Relaxed structures: Fm-3m TbAs(100) on Fm-3m TiN(100)

5 cells of TbAs(100) on 9 of TiN(100), with [031] along [011]; the film is strained by −2.5% and −2.5% in the plane and +0.8% along its normal. The learned potential PET-MAD placed the film on the substrate, for up to three pairs of terminations. DFT then relaxed up to 6 Å on each side of the interface, with the rest of the substrate held and the rest of the film rigid, and the same atoms of each slab alone.

The interface (20 As, 54 N, 20 Tb and 54 Ti atoms), relaxed in r2SCAN+rVV10:
148
Lattice="8.9787 0 0 0 8.9787 0 0 0 35.84" pbc="T T F"
N 0.001 0 6.731
N 2.994 0 6.731
N 5.987 0 6.731
N 0.001 2.993 6.731
N 2.994 2.993 6.731
N 5.987 2.993 6.731
N 0.001 5.985 6.731
N 2.994 5.985 6.731
N 5.987 5.985 6.731
Ti 1.496 1.494 6.913
Ti 4.489 1.494 6.913
Ti 7.482 1.494 6.913
Ti 1.496 4.487 6.913
Ti 4.489 4.487 6.913
Ti 7.482 4.487 6.913
Ti 1.496 7.48 6.913
Ti 4.489 7.48 6.913
Ti 7.482 7.48 6.913
N 1.496 1.495 8.894
N 4.489 1.495 8.894
N 7.482 1.495 8.894
Ti 2.991 2.991 8.914
Ti 5.984 2.991 8.914
Ti 8.976 2.991 8.914
N 1.496 4.488 8.894
N 4.489 4.488 8.894
N 7.482 4.488 8.894
Ti 2.991 5.984 8.914
Ti 5.984 5.984 8.914
Ti 8.976 5.984 8.914
N 1.496 7.481 8.894
N 4.489 7.481 8.894
N 7.482 7.481 8.894
Ti 2.991 8.977 8.914
Ti 5.984 8.977 8.914
Ti 8.976 8.977 8.914
Ti 1.494 1.496 10.994
Ti 4.487 1.496 10.994
Ti 7.48 1.496 10.994
N -0.001 2.992 11.024
N 2.992 2.992 11.024
N 5.985 2.992 11.024
Ti 1.494 4.489 10.994
Ti 4.487 4.489 10.994
Ti 7.48 4.489 10.994
N -0.001 5.984 11.024
N 2.992 5.984 11.024
N 5.985 5.984 11.024
Ti 1.494 7.482 10.994
Ti 4.487 7.482 10.994
Ti 7.48 7.482 10.994
N -0.001 8.977 11.024
N 2.992 8.977 11.024
N 5.985 8.977 11.024
Ti 5.975 0.005 13.123
N 1.495 1.498 13.091
N 4.489 1.496 13.09
N 7.482 1.493 13.089
Ti 2.989 2.983 13.121
Ti 5.994 2.994 13.126
Ti 8.971 2.997 13.127
N 1.498 4.49 13.085
N 4.485 4.486 13.087
N 7.481 4.49 13.106
Ti 2.996 5.997 13.125
Ti 5.983 5.977 13.127
Ti 8.974 5.982 13.128
N 1.493 7.48 13.095
N 4.489 7.481 13.094
N 7.478 7.484 13.083
Ti 0.01 8.977 13.124
Ti 2.989 8.974 13.12
N 5.992 0.009 15.225
Ti 1.494 1.467 15.197
Ti 4.463 1.488 15.195
Ti 7.499 1.533 15.188
N 2.982 2.997 15.221
Ti 1.461 4.504 15.182
Ti 4.522 4.478 15.184
Ti 7.474 4.487 15.236
N 3.001 5.978 15.232
Ti 7.472 7.449 15.177
Ti 1.525 7.483 15.205
Ti 4.477 7.509 15.202
N 8.972 8.967 15.23
N 2.99 0 15.265
N 0.005 2.995 15.254
N 5.984 2.984 15.254
N 5.976 5.988 15.251
N 8.976 5.992 15.252
Ti 6.011 0.044 17.189
Ti 2.949 3.006 17.175
Ti 3.042 5.958 17.218
N 7.452 7.499 17.24
Ti 8.961 8.928 17.205
N 1.467 1.49 17.34
N 4.468 1.519 17.331
N 7.518 1.474 17.288
Ti 0.031 3.006 17.292
Ti 5.978 2.955 17.296
N 1.517 4.514 17.258
N 4.468 4.45 17.267
Ti 5.947 5.997 17.273
Ti 8.967 6.014 17.272
Ti 2.988 0.003 17.384
N 1.509 7.443 17.384
N 4.519 7.511 17.369
N 7.467 4.499 17.53
As 6.4 1.873 20.145
As 1.069 3.662 20.148
Tb 7.351 4.575 20.139
As 4.605 5.503 20.131
As 8.241 7.314 20.138
As 2.843 0.116 20.212
Tb 1.903 6.431 20.345
Tb 0.155 1.034 20.389
Tb 3.776 2.781 20.415
Tb 5.488 8.136 20.374
As 7.323 4.593 23.121
Tb 2.836 0.097 23.181
As 0.136 0.996 23.183
Tb 6.429 1.916 23.166
As 3.728 2.804 23.192
Tb 1.019 3.698 23.165
Tb 4.647 5.493 23.163
As 1.941 6.38 23.168
Tb 8.225 7.266 23.163
As 5.538 8.187 23.177
As 2.835 0.103 26.064
Tb 0.142 1 26.096
As 6.426 1.899 26.064
Tb 3.733 2.796 26.096
As 1.039 3.694 26.064
Tb 7.325 4.592 26.096
As 4.631 5.49 26.064
Tb 1.938 6.388 26.096
As 8.222 7.286 26.064
Tb 5.529 8.183 26.096
Tb 2.834 0.104 28.905
Tb 6.426 1.9 28.905
Tb 1.038 3.696 28.905
Tb 4.63 5.492 28.905
Tb 8.221 7.287 28.905
As 0.142 1.002 29.061
As 3.734 2.798 29.061
As 7.325 4.593 29.061
As 1.938 6.389 29.061
As 5.529 8.185 29.061

The strained slab of Fm-3m TbAs(100) alone (20 As and 20 Tb atoms), relaxed in r2SCAN+rVV10:
40
Lattice="8.9787 0 0 0 8.9787 0 0 0 22.4" pbc="T T F"
As 2.839 0.102 6.762
As 6.43 1.897 6.761
As 1.043 3.693 6.761
As 4.634 5.489 6.761
As 8.226 7.284 6.76
Tb 0.144 1 6.921
Tb 3.735 2.795 6.92
Tb 7.326 4.591 6.921
Tb 1.939 6.387 6.921
Tb 5.531 8.183 6.92
Tb 2.839 0.1 9.725
Tb 6.43 1.895 9.723
Tb 1.043 3.692 9.722
Tb 4.634 5.488 9.723
Tb 8.226 7.283 9.723
As 0.144 0.998 9.765
As 3.736 2.794 9.765
As 7.327 4.59 9.765
As 1.94 6.385 9.765
As 5.532 8.181 9.765
As 2.838 0.099 12.643
As 6.429 1.894 12.643
As 1.042 3.69 12.643
As 4.634 5.486 12.643
As 8.225 7.282 12.643
Tb 0.145 0.996 12.674
Tb 3.736 2.792 12.674
Tb 7.328 4.588 12.674
Tb 1.94 6.383 12.674
Tb 5.532 8.179 12.674
Tb 2.837 0.1 15.483
Tb 6.428 1.896 15.483
Tb 1.041 3.691 15.483
Tb 4.633 5.487 15.483
Tb 8.224 7.283 15.483
As 0.145 0.998 15.64
As 3.736 2.793 15.64
As 7.328 4.589 15.64
As 1.941 6.385 15.64
As 5.532 8.181 15.64
